Relaxed surfaces of ThTi7Rb32O32 (P1)

Miller indices refer to the conventional cell with roughly a = 13.4 Å, b = 13.5 Å, c = 10.0 Å, alpha = 72.0°, beta = 79.3°, gamma = 66.2°. A slab's termination, or an adsorbate's site, needn't be the most stable one. Unless it was free, the lattice is the bulk crystal's, which may come from another functional.

A (110) slab (32 O, 32 Rb, 1 Th and 7 Ti atoms), relaxed in r2SCAN with the first 28 atoms held:
72
Lattice="9.935 0 0 -1.6756 14.6735 0 0 0 26.6479" pbc="T T F"
O 2.971 2.909 11.588
O 2.047 10.152 11.552
O 2.751 7.251 11.781
O 1.873 14.645 11.77
O 5.768 2.098 11.868
O 4.864 9.48 11.906
O 8.239 6.111 12.124
Rb 1.004 4.856 12.239
Rb 0.217 12.112 12.299
Rb 0.008 8.424 12.408
Rb 0.956 1.216 12.537
O 7.5 13.509 12.517
Rb 6.292 7.641 13.355
Rb 7.424 3.794 13.479
Rb 7.069 0.316 13.55
Rb 6.506 11.138 13.596
Rb 3.745 3.027 14.403
Rb 2.869 10.308 14.383
O 5.407 5.338 14.649
Rb 2.73 6.6 14.552
Rb 1.874 13.943 14.572
O 4.455 12.644 14.671
O 7.956 9.283 14.99
O 0.198 11.468 15.024
O 8.794 1.975 15.059
O 0.998 4.163 15.051
O 1.71 1.265 15.289
O 0.836 8.552 15.265
Rb 6.043 0.021 8.027
Rb 5.565 7.238 8.182
Rb 1.529 2.87 9.148
Rb 1.544 6.718 9.152
Rb 0.509 9.987 9.159
Rb 0.825 14.045 9.186
O 4.251 1.464 9.309
O 3.546 8.7 9.33
O 5.445 12.897 9.544
O 9.802 0.803 9.596
Rb 7.498 2.863 9.719
O 6.697 5.518 9.653
O 8.808 7.76 9.678
Rb 6.339 10.14 9.702
O -0.334 4.87 9.847
O -1.096 12.039 9.785
Ti 8.305 6.097 10.293
Th 7.375 13.563 10.314
Ti 4.179 1.599 11.138
Ti 3.324 8.883 11.139
Rb 4.795 5.081 11.563
Rb 3.751 12.393 11.621
Rb 8.956 6.377 15.232
Rb 8.186 13.72 15.291
Ti 0.452 2.54 15.743
Ti -0.397 9.851 15.699
Ti 5.383 5.362 16.476
Ti 4.491 12.678 16.495
O 4.137 6.642 16.944
O 6.145 13.21 17.048
O 3.267 13.973 16.981
Rb 7.135 1.18 17.143
O 4.859 3.707 17.106
O 7.018 5.899 17.078
Rb 6.297 8.535 17.085
O 3.987 11.023 17.137
O -0.507 10.045 17.516
Rb 3.251 1.433 17.633
O 0.387 2.724 17.562
Rb 2.404 8.743 17.608
Rb 2.234 4.788 17.672
Rb 1.353 12.096 17.667
Rb 8.145 4.098 18.487
Rb 7.271 11.426 18.486

A (110) slab (32 O, 32 Rb, 1 Th and 7 Ti atoms), relaxed in r2SCAN with the first 28 atoms held:
72
Lattice="9.935 0 0 -1.6756 14.6735 0 0 0 26.7814" pbc="T T F"
O 4.134 6.682 11.418
O 3.28 14.022 11.445
O 4.912 3.777 11.628
O 6.962 6.056 11.65
O 4.028 11.1 11.649
O 6.114 13.334 11.631
O 0.461 2.604 12.042
O -0.432 9.98 11.995
Rb 2.322 8.758 12.07
Rb 3.09 1.312 12.153
Rb 2.181 4.842 12.239
Rb 1.279 12.235 12.313
Rb 8.265 4.074 13.105
Rb 8.61 7.67 13.231
Rb 7.474 11.467 13.169
Rb 9.494 0.254 13.275
Rb 5.128 6.821 14.225
Rb 4.123 14.18 14.276
Rb 4.873 3.009 14.416
Rb 4.048 10.505 14.455
O 7.581 1.758 14.583
O 6.714 9.165 14.573
O -0.214 5.663 14.765
O 2.299 8.37 14.824
O -0.726 13.113 14.816
O 3.068 0.657 14.924
O 3.052 4.898 15.087
O 2.108 12.442 15.125
Rb 7.674 3.854 8.224
Rb 6.703 11.23 8.163
Rb 3.634 3.174 9.012
Rb 2.722 10.526 8.958
O 5.487 5.255 9.133
Rb 2.547 6.537 9.087
O 4.552 12.581 9.144
Rb 1.775 13.88 9.069
Rb 8.592 6.81 9.542
O 8.78 2.02 9.617
O 0.993 4.227 9.576
O 7.882 9.454 9.57
O 0.143 11.624 9.565
Rb 7.892 14.04 9.614
O 1.735 1.306 9.747
O 0.826 8.68 9.688
Ti 0.477 2.573 10.214
Ti -0.407 9.969 10.173
Ti 5.403 5.427 10.952
Ti 4.524 12.743 10.968
Rb 6.799 1.492 11.399
Rb 5.935 8.904 11.391
Rb 0.989 2.764 15.064
Rb 0.217 10.292 15.128
Th 1.604 6.459 15.649
Ti 0.836 13.696 15.566
Ti 7.485 1.805 16.407
Ti 6.659 9.159 16.402
O 6.21 3.078 16.836
O 5.448 10.464 16.886
O 6.938 0.152 17.021
Rb 8.208 5.042 17.006
O 6.062 7.511 17.013
O 8.291 9.643 17.045
Rb 7.583 12.358 16.953
O 9.087 2.373 17.064
O 0.707 13.851 17.386
Rb 4.266 1.249 17.513
Rb 4.599 5.184 17.52
Rb 3.656 12.569 17.474
O 1.536 6.786 17.804
Rb 3.606 8.697 17.821
Rb 0.288 0.568 18.458
Rb -0.657 8.027 18.768

A (010) slab (32 O, 32 Rb, 1 Th and 7 Ti atoms), relaxed in r2SCAN with the first 29 atoms held:
72
Lattice="9.935 0 0 2.5008 13.2336 0 0 0 28.0335" pbc="T T F"
O 6.588 3.404 11.816
O 7.725 10.042 11.816
Ti 2.139 1.528 12.01
O 0.535 0.651 12.077
O 1.462 7.054 12.084
Rb 9.94 4.782 12.424
Rb 11.246 11.695 12.562
O 3.385 0.429 12.79
O 4.728 6.876 12.895
O 2.136 3.065 13.012
O 3.417 9.996 13.175
Rb 8.52 1.958 13.564
Rb 9.647 8.607 13.58
Rb 7.726 11.926 14.006
Rb 4.766 2.411 14.132
Rb 6.548 5.238 14.05
Rb 6.069 9.013 14.191
Rb 4.07 12.362 14.61
Rb 2.629 5.637 14.651
O 10.308 11.257 15.124
O 9.257 4.653 15.169
O 6.631 0.7 15.327
O 7.899 7.272 15.361
Rb 1.235 2.717 15.643
Rb 2.423 9.511 15.734
O 9.465 0.455 15.997
O 10.716 7.174 16.114
O 4.744 4.297 16.265
O 6.05 10.868 16.289
Rb 4.769 2.478 8.147
Rb 5.92 9.414 8.11
Rb 11.307 9.867 8.539
Rb 10.34 3.095 9.033
O 8.573 8.922 9.145
O 7.43 2.206 9.193
O 5.731 4.624 9.316
O 7.082 11.455 9.342
Rb 10.21 6.884 9.586
Rb 9.037 0.174 9.699
O 3.664 8.928 9.824
Ti 7.118 3.77 10.102
O 8.632 4.831 10.075
Ti 8.351 10.45 10.149
O 9.952 11.375 10.223
O 2.638 1.976 10.284
Rb 6.775 7.075 10.596
Rb 5.415 0.56 10.781
Rb 5.063 11.461 11.154
Rb 3.887 4.511 11.302
Th 3.314 8.218 11.893
Ti 10.352 12.803 16.113
Ti 9.151 6.199 16.158
Rb 7.465 3.083 16.887
Rb 8.718 9.67 16.935
Rb 4.703 0.58 17.429
Rb 5.931 7.187 17.398
O 9.898 12.357 17.85
O 2.608 2.911 17.91
O 8.622 5.721 17.867
Ti 4.165 3.913 17.953
O 3.866 9.562 17.962
Ti 5.437 10.535 17.981
Rb 1.043 0.877 18.412
Rb 2.32 7.519 18.467
O 5.509 3.019 18.772
O 6.757 9.64 18.83
O 3.879 5.464 18.892
O 5.161 12.111 18.888
Rb 0.953 4.632 19.047
Rb 2.204 11.254 19.106
Rb 6.488 5.136 19.967
Rb 7.735 11.76 20.001

A (011) slab (64 O, 64 Rb, 2 Th and 14 Ti atoms), relaxed in r2SCAN with the first 69 atoms held:
144
Lattice="13.4678 0 0 3.6172 13.6563 0 0 0 33.4957" pbc="T T F"
Rb 11.512 2.537 12.802
Rb 1.082 1.119 13.02
Rb 8.118 1.24 13.085
Rb 5.664 6.027 13.299
Rb 12.443 5.999 13.279
O 7.514 3.892 13.575
O 3.585 0.337 13.743
O 14.297 3.839 13.767
Ti 9.048 4.864 13.837
Ti 2.333 4.887 13.904
O 10.589 0.198 13.984
Rb 7.265 9.179 14.041
Rb 13.974 9.294 14.031
O 1.82 6.612 14.309
O 8.571 6.573 14.315
O 9.252 11.042 14.604
O 15.837 11.385 14.765
O 10.21 4.094 15.028
Rb 10.489 8.584 15.024
Rb 3.672 8.659 15.005
O 3.577 4.205 15.067
Th 8.67 13.092 15.072
Ti 15.367 13.118 15.192
O 13.259 0.479 15.419
O 6.84 0.636 15.473
Rb 5.155 11.95 15.845
Rb 12.141 11.912 15.799
Rb 6.178 3.307 15.921
Rb 12.75 3.181 15.96
Rb 2.41 1.914 16.211
Rb 9.286 1.798 16.337
O 5.901 9.33 16.518
O 12.713 9.286 16.579
O 14.518 13.117 16.82
Rb 7.488 6.964 17.045
O 7.635 13.151 16.977
Rb 14.283 6.954 17.099
Rb 10.64 5.586 17.327
Rb 3.962 5.596 17.4
Rb 15.184 10.473 17.592
Rb 8.418 10.395 17.711
O 3.532 8.295 17.94
O 10.32 8.289 17.991
Ti 5.052 9.307 18.146
Ti 11.822 9.336 18.184
Rb 13.104 0.165 18.33
O 13.217 4.627 18.26
O 6.515 4.666 18.272
Rb 6.366 0.191 18.407
O 11.302 11.075 18.53
O 4.568 11.019 18.63
O 1.486 2.215 19.026
O 8.185 2.207 19.093
O 6.257 8.549 19.295
Rb 13.153 13.164 19.273
Ti 14.44 3.931 19.446
O 12.998 8.671 19.425
Rb 6.363 13.162 19.368
Ti 7.7 3.942 19.471
O 9.231 4.941 19.631
O 2.469 4.984 19.645
Rb 4.325 2.807 20.033
Rb 11.082 2.818 20.057
Rb 8.748 7.615 20.159
Rb 2.092 7.695 20.261
Rb 11.994 6.234 20.423
Rb 5.233 6.288 20.549
O 4.995 0.201 20.829
O 11.77 0.184 20.791
Rb 4.05 1.014 7.971
Rb 10.594 1.34 8.627
O 1.571 0.483 8.689
Rb 8.919 10.1 8.749
Rb 15.555 10.109 8.802
Rb 5.355 11.297 8.815
Rb 12.162 11.614 8.93
O 15.849 12.86 8.879
O 9.556 12.808 9.053
Ti 0.079 0.229 9.698
Rb 11.12 5.85 9.669
O 4.347 8.887 9.722
O 11.157 8.892 9.695
O 5.775 2.136 9.826
Rb 4.593 4.949 9.85
O 8.427 0.555 10.085
Ti 6.58 0.495 10.154
O 12.716 1.767 10.332
O 6.401 6.753 10.648
Rb 7.776 3.933 10.742
O 13.231 6.933 10.677
O 7.101 9.715 10.672
Rb 14.337 3.976 10.822
Ti 5.745 8.471 10.828
Ti 12.519 8.619 10.901
O 13.79 9.953 10.854
O 4.292 12.881 11.085
Rb 7.121 12.743 11.313
Rb 2.415 7.474 11.502
Rb 14.312 12.815 11.46
Rb 9.03 7.598 11.638
O 6.131 0.013 11.83
Rb 10.184 10.989 12.026
O 3.102 4.883 12.212
O 9.912 4.937 12.184
Rb 3.408 10.747 12.2
O 5.056 8.576 12.522
O 11.742 8.623 12.541
Rb 4.794 2.492 12.656
O 13.618 3.92 21.098
O 6.872 3.999 21.128
Rb 10.23 11.638 21.242
Rb 3.337 11.334 21.41
Rb 6.597 10.088 21.541
Rb 0.846 1.266 21.823
Rb 13.125 10.057 21.756
Rb 7.57 1.339 21.887
O 9.286 9.354 22.288
O 13.02 12.847 22.257
Ti 10.918 0.231 22.412
Ti 4.243 0.344 22.492
Rb 9.145 4.603 22.542
Rb 2.353 4.717 22.488
O 6.401 12.878 22.517
O 15.548 9.038 22.607
O 10.425 1.993 22.685
O 3.722 2.117 22.683
O 4.139 6.775 23.089
O 11.163 6.381 23.274
Rb 5.453 3.985 23.509
Rb 12.24 3.788 23.551
Ti 3.513 8.455 23.614
O 4.835 9.747 23.571
O 15.732 13.181 23.602
O 9.158 13.397 23.627
Th 10.26 8.337 23.959
O 12.009 9.66 24.358
Rb 7.888 11.034 24.425
Rb 4.626 12.318 24.521
Rb 13.832 7.537 24.573
Rb 11.534 12.417 24.554
Rb 14.762 10.798 24.746
O 2.87 8.4 25.282
O 8.574 8.43 25.265
Rb 5.958 7.893 25.493
